Relaxed surfaces of CaZn2Ga (Pnma)

Miller indices refer to the conventional cell with roughly a = 6.8 Å, b = 4.4 Å, c = 10.3 Å. A slab's termination, or an adsorbate's site, needn't be the most stable one. Unless it was free, the lattice is the bulk crystal's, which may come from another functional.

A (001) slab (4 Ca, 4 Ga and 8 Zn atoms), relaxed in RPBE:
16
Lattice="4.4707 0 0 0 6.9847 0 0 0 23.7154" pbc="T T F"
Ca 1.118 1.929 7.516
Ga 3.353 4.111 7.678
Zn 3.353 6.657 8.504
Zn 1.118 5.105 8.687
Zn 3.353 1.963 9.611
Zn 1.118 0.256 10.377
Ga 1.118 2.94 10.634
Ca 3.353 4.978 11.077
Ca 3.353 1.485 12.638
Ga 1.118 6.433 13.081
Zn 1.118 3.748 13.338
Zn 3.353 5.455 14.104
Zn 1.118 1.613 15.028
Zn 3.353 3.164 15.211
Ga 3.353 0.618 16.038
Ca 1.118 5.421 16.2

A (001) slab with N added as an adsorbate (8 Ca, 8 Ga, 1 N and 16 Zn atoms), relaxed in RPBE with the first 18 atoms held:
33
Lattice="4.4707 6.9847 0 -4.4707 6.9847 0 0 0 23.7154" pbc="T T F"
Ca 1.118 1.929 6.266
Ca 1.118 8.913 6.266
Ga -1.118 4.111 6.428
Ga -1.118 11.095 6.428
Zn -1.118 6.657 7.254
Zn 3.353 6.657 7.254
Zn 1.118 5.105 7.437
Zn 1.118 12.09 7.437
Zn -1.118 1.963 8.361
Zn -1.118 8.947 8.361
Zn -3.353 7.24 9.127
Zn 1.118 7.24 9.127
Ga 1.118 2.94 9.384
Ga 1.118 9.925 9.384
Ca -1.118 4.978 9.827
Ca -1.118 11.962 9.827
Ca -1.118 8.47 11.388
Ca 3.353 8.47 11.388
Ga -3.358 6.417 11.801
Ga 1.123 6.417 11.801
Zn 1.125 3.735 12.137
Zn 1.111 10.719 12.137
Zn -1.118 5.384 12.812
Zn 3.353 5.537 12.853
Zn -3.394 8.573 13.79
Zn 1.159 8.573 13.79
Zn -1.118 3.059 13.914
Zn -1.118 10.199 13.964
Ga -1.118 7.548 14.563
Ga 3.353 7.58 14.947
Ca -3.352 5.36 15.041
Ca 1.117 5.36 15.041
N -1.118 5.65 14.982

A (001) slab with N added as an adsorbate (8 Ca, 8 Ga, 1 N and 16 Zn atoms), relaxed in RPBE with the first 18 atoms held:
33
Lattice="4.4707 6.9847 0 -4.4707 6.9847 0 0 0 23.7154" pbc="T T F"
Ca 1.118 1.929 6.266
Ca 1.118 8.913 6.266
Ga -1.118 4.111 6.428
Ga -1.118 11.095 6.428
Zn -1.118 6.657 7.254
Zn 3.353 6.657 7.254
Zn 1.118 5.105 7.437
Zn 1.118 12.09 7.437
Zn -1.118 1.963 8.361
Zn -1.118 8.947 8.361
Zn -3.353 7.24 9.127
Zn 1.118 7.24 9.127
Ga 1.118 2.94 9.384
Ga 1.118 9.925 9.384
Ca -1.118 4.978 9.827
Ca -1.118 11.962 9.827
Ca -1.118 8.47 11.388
Ca 3.353 8.47 11.388
Ga -3.355 6.417 11.827
Ga 1.12 6.417 11.827
Zn 1.074 3.737 12.067
Zn 1.161 10.722 12.067
Zn -1.118 5.541 12.852
Zn 3.353 5.477 12.867
Zn -3.384 8.536 13.733
Zn 1.149 8.536 13.733
Zn -1.118 3.255 13.874
Zn -1.118 9.98 14.137
Ga -1.118 7.486 14.748
N -1.118 11.793 14.808
Ga 3.353 7.836 14.96
Ca 1.238 5.416 15.081
Ca 0.998 12.4 15.081
